Relaxed structures from a DFT study of the Σ41 (540)[001] symmetric tilt grain boundary in fcc Au

They can include metastable forms and reference structures, such as a clean host or a free molecule. Learned potentials proposed many of the starting structures, and made any amorphous part.

The cleaved cell (Au158), relaxed in r2SCAN:
158
Lattice="8.249 0 0 2.0622 13.2048 0 0 0 38.8144" pbc="T T F"
Au 7.159 3.251 6.566
Au 3.118 2.928 6.671
Au 3.1 0.087 6.781
Au 5.158 10.452 6.968
Au 5.157 7.606 7.288
Au 5.069 4.761 7.511
Au 0.885 1.613 7.647
Au 1.079 4.549 7.629
Au 5.264 1.649 7.781
Au 3.032 12.009 8.002
Au 7.284 12.013 8.012
Au 3.038 9.149 8.246
Au 7.271 9.141 8.24
Au 7.265 6.237 8.558
Au 3.011 6.311 8.584
Au 7.234 0.418 9.295
Au 7.204 3.367 9.297
Au 3.14 3.519 9.376
Au 9.281 10.726 9.441
Au 3.084 0.627 9.522
Au 5.159 10.847 9.723
Au 9.258 7.86 9.755
Au 5.163 7.847 10.068
Au 5.213 5.035 10.529
Au 1 5.089 10.464
Au 1.025 2.149 10.793
Au 5.185 2.131 10.816
Au 3.064 12.443 10.929
Au 7.265 12.444 10.931
Au 3.072 9.499 11.133
Au 7.247 9.506 11.141
Au 3.099 6.603 11.652
Au 7.231 6.626 11.682
Au 3.082 3.784 12.199
Au 7.259 3.757 12.163
Au 7.234 0.86 12.322
Au 3.102 0.897 12.354
Au 9.29 11.14 12.439
Au 5.168 11.164 12.48
Au 9.297 8.215 12.695
Au 5.162 8.166 12.891
Au 1.037 5.401 13.448
Au 5.181 5.327 13.463
Au 1.032 2.504 13.766
Au 5.178 2.49 13.758
Au 3.108 12.79 13.826
Au 7.224 12.796 13.832
Au 3.132 9.813 13.967
Au 7.203 9.817 13.973
Au 3.13 6.867 14.684
Au 7.214 6.871 14.713
Au 3.086 4.087 15.147
Au 7.249 4.084 15.149
Au 3.099 1.2 15.258
Au 7.235 1.197 15.271
Au 5.166 11.429 15.316
Au 9.291 11.477 15.287
Au 9.299 8.514 15.448
Au 5.167 8.441 15.78
Au 5.172 5.636 16.467
Au 1.057 5.793 16.528
Au 5.169 2.802 16.715
Au 1.043 2.862 16.713
Au 3.116 13.049 16.713
Au 7.221 13.043 16.715
Au 3.084 10.011 16.758
Au 7.255 10.009 16.761
Au 3.093 1.42 18.143
Au 7.24 1.412 18.148
Au 3.084 4.5 18.147
Au 7.266 4.506 18.136
Au 3.704 7.433 18.131
Au 6.636 7.445 18.131
Au 9.299 8.213 18.111
Au 5.163 11.529 18.119
Au 9.293 11.572 18.119
Au 3.08 10.018 19.465
Au 7.247 10.02 19.463
Au 3.111 13.062 19.545
Au 7.218 13.053 19.54
Au 5.167 2.808 19.592
Au 1.04 2.877 19.583
Au 1.046 5.806 19.734
Au 5.174 5.641 19.813
Au 5.165 8.444 20.452
Au 9.285 8.519 20.77
Au 5.159 11.437 20.916
Au 9.285 11.487 20.947
Au 3.09 1.216 21.016
Au 7.233 1.218 21.021
Au 3.085 4.102 21.142
Au 7.246 4.099 21.138
Au 3.119 6.88 21.581
Au 7.206 6.878 21.585
Au 3.126 9.825 22.247
Au 7.184 9.821 22.248
Au 3.107 12.807 22.414
Au 7.208 12.798 22.415
Au 1.035 2.522 22.552
Au 5.158 2.494 22.552
Au 5.162 5.323 22.84
Au 1.035 5.377 22.846
Au 5.155 8.165 23.355
Au 9.277 8.212 23.504
Au 5.15 11.16 23.77
Au 9.274 11.163 23.774
Au 3.089 0.899 23.936
Au 7.217 0.89 23.934
Au 3.091 3.775 24.148
Au 7.219 3.763 24.159
Au 3.104 6.603 24.585
Au 7.2 6.593 24.584
Au 3.108 9.517 25.062
Au 7.186 9.509 25.063
Au 3.1 12.47 25.29
Au 7.198 12.457 25.295
Au 1.032 2.18 25.502
Au 5.143 2.173 25.509
Au 1.022 5.03 25.827
Au 5.148 5.012 25.846
Au 5.143 7.878 26.274
Au 9.274 7.887 26.291
Au 5.148 10.812 26.645
Au 9.272 10.838 26.595
Au 7.199 0.56 26.797
Au 3.102 0.535 26.864
Au 3.109 3.444 27.142
Au 7.174 3.424 27.166
Au 3.141 6.276 27.54
Au 7.135 6.27 27.539
Au 3.139 9.169 27.925
Au 7.144 9.168 27.918
Au 3.15 12.11 28.18
Au 7.142 12.119 28.205
Au 1.088 1.835 28.39
Au 5.085 1.849 28.447
Au 1.011 4.669 28.67
Au 5.108 4.656 28.979
Au 9.258 7.564 29.038
Au 5.13 7.505 29.347
Au 9.258 10.505 29.338
Au 7.245 0.237 29.544
Au 5.139 10.384 29.636
Au 3.039 0.099 29.953
Au 7.097 3.102 30.201
Au 3.16 2.991 30.292
Au 3.111 5.904 30.49
Au 7.143 5.928 30.5
Au 3.138 8.779 30.845
Au 7.134 8.774 30.848
Au 7.097 11.621 31.145
Au 3.171 11.652 31.118
Au 5.198 1.29 31.238
Au 0.937 1.488 31.265
Au 1.012 4.351 31.457
Au 9.264 7.211 31.802
Au 9.267 10.068 32.086
Au 9.285 12.91 32.248

The cleaved cell (Au158), relaxed in r2SCAN:
158
Lattice="8.249 0 0 2.0622 13.2048 0 0 0 38.8144" pbc="T T F"
Au 3.08 11.634 6.517
Au 3.075 8.792 6.71
Au 3.081 5.944 7.049
Au 7.2 2.9 7.402
Au 3.067 3.114 7.395
Au 2.98 0.138 7.51
Au 7.267 0.081 7.515
Au 5.234 10.384 7.654
Au 9.172 10.375 7.664
Au 5.172 7.518 8.031
Au 9.213 7.517 8.006
Au 5.217 4.639 8.346
Au 0.916 4.675 8.306
Au 5.09 1.64 8.622
Au 1.051 1.786 8.799
Au 7.192 12.004 8.849
Au 7.195 9.111 9.161
Au 3.071 12.111 9.234
Au 7.195 6.255 9.538
Au 3.08 9.175 9.461
Au 3.083 6.233 9.837
Au 3.103 3.406 10.219
Au 7.21 3.451 10.151
Au 3.129 0.542 10.411
Au 7.155 0.56 10.387
Au 5.204 10.799 10.587
Au 9.202 10.795 10.596
Au 9.208 7.861 10.906
Au 5.197 7.858 10.955
Au 1.007 5.025 11.411
Au 5.18 5.01 11.405
Au 1.011 2.149 11.742
Au 5.174 2.148 11.736
Au 7.215 12.44 11.902
Au 3.082 12.463 11.975
Au 3.111 9.513 12.194
Au 7.193 9.495 12.157
Au 3.107 6.593 12.671
Au 7.205 6.587 12.654
Au 3.091 3.764 13.112
Au 7.226 3.76 13.096
Au 3.1 0.894 13.309
Au 7.207 0.875 13.318
Au 9.261 11.146 13.46
Au 5.167 11.161 13.464
Au 9.275 8.2 13.726
Au 5.163 8.168 13.868
Au 5.171 5.323 14.408
Au 1.032 5.369 14.421
Au 1.033 2.506 14.702
Au 5.162 2.49 14.71
Au 3.106 12.796 14.818
Au 7.207 12.791 14.824
Au 3.13 9.823 14.984
Au 7.187 9.806 14.993
Au 3.125 6.873 15.642
Au 7.211 6.866 15.684
Au 3.085 4.088 16.104
Au 7.242 4.08 16.106
Au 3.092 1.205 16.231
Au 7.233 1.204 16.235
Au 5.164 11.434 16.326
Au 9.283 11.477 16.289
Au 9.295 8.513 16.464
Au 5.162 8.439 16.781
Au 5.167 5.635 17.426
Au 1.054 5.794 17.512
Au 5.169 2.803 17.672
Au 1.04 2.874 17.68
Au 3.111 13.056 17.697
Au 7.217 13.05 17.704
Au 3.082 10.015 17.769
Au 7.249 10.008 17.775
Au 3.093 1.422 19.113
Au 7.242 1.414 19.114
Au 3.086 4.503 19.115
Au 7.265 4.514 19.117
Au 3.694 7.423 19.106
Au 6.626 7.437 19.116
Au 9.289 8.208 19.126
Au 5.164 11.53 19.122
Au 9.291 11.569 19.122
Au 5.168 2.8 20.55
Au 1.041 2.87 20.547
Au 3.085 10.006 20.472
Au 7.249 10.01 20.474
Au 7.221 13.047 20.532
Au 3.111 13.053 20.524
Au 1.057 5.798 20.724
Au 5.164 5.632 20.793
Au 5.164 8.434 21.449
Au 9.288 8.514 21.785
Au 5.165 11.429 21.925
Au 9.293 11.478 21.946
Au 3.093 1.195 21.994
Au 7.237 1.207 21.987
Au 3.084 4.083 22.118
Au 7.248 4.089 22.111
Au 3.125 6.869 22.569
Au 7.207 6.871 22.576
Au 3.135 9.811 23.257
Au 7.192 9.819 23.263
Au 3.111 12.788 23.411
Au 7.218 12.787 23.413
Au 1.041 2.51 23.515
Au 5.16 2.485 23.511
Au 5.163 5.32 23.811
Au 1.042 5.377 23.818
Au 5.16 8.161 24.359
Au 9.289 8.209 24.524
Au 5.148 11.151 24.79
Au 9.297 11.156 24.785
Au 3.094 0.879 24.912
Au 7.23 0.878 24.902
Au 3.095 3.773 25.117
Au 7.23 3.762 25.104
Au 3.116 6.606 25.588
Au 7.208 6.595 25.566
Au 3.108 9.503 26.091
Au 7.206 9.506 26.057
Au 3.101 12.447 26.327
Au 7.221 12.448 26.281
Au 5.155 2.167 26.436
Au 1.052 2.151 26.451
Au 1.055 5.04 26.789
Au 5.14 5.015 26.815
Au 5.127 7.884 27.278
Au 9.338 7.865 27.351
Au 5.118 10.806 27.663
Au 9.317 10.8 27.656
Au 3.1 0.514 27.848
Au 7.215 0.507 27.825
Au 7.239 3.425 28.043
Au 3.096 3.456 28.092
Au 7.176 6.264 28.438
Au 3.154 6.297 28.661
Au 7.226 9.191 28.808
Au 3.116 9.115 29.096
Au 7.207 12.178 29.109
Au 1.018 1.742 29.286
Au 5.169 1.911 29.28
Au 3.085 11.997 29.306
Au 1.053 4.691 29.623
Au 5.094 4.718 29.935
Au 5.166 7.52 30.244
Au 9.358 7.522 30.244
Au 5.111 10.363 30.566
Au 9.351 10.382 30.562
Au 7.31 0.027 30.84
Au 4.99 13.171 30.916
Au 3.151 3.028 31.034
Au 7.029 3.08 31.11
Au 7.263 5.983 31.315
Au 7.252 8.816 31.576
Au 7.222 11.635 31.843
Au 5.107 1.24 31.958
Au 0.986 1.573 32.033
Au 0.982 4.318 32.298
